Relaxed point defects in Zr6In2N (Fm-3m)

Each is one defect in a periodic cell, named by the atoms that it adds and removes. Nearby atoms may have rearranged, and its site needn't be the most stable one. Unless it was free, the lattice is the bulk crystal's, which may come from another functional.

One interstitial H atom (HIn2NZr6), relaxed in r2SCAN with the lattice free:
10
Lattice="4.5003 0 -4.5003 -4.5003 -4.5003 0 0 4.5003 -4.5003" pbc="T T T"
N -0.016 0 -8.984
Zr -0.016 0 -6.706
In 2.234 2.25 -6.733
Zr -0.016 -2.223 -4.483
Zr -2.239 0 -4.483
H -0.016 0 -4.483
Zr 2.207 0 -4.483
Zr -0.016 2.223 -4.483
Zr -0.016 0 -2.26
In -2.266 -2.25 -2.233
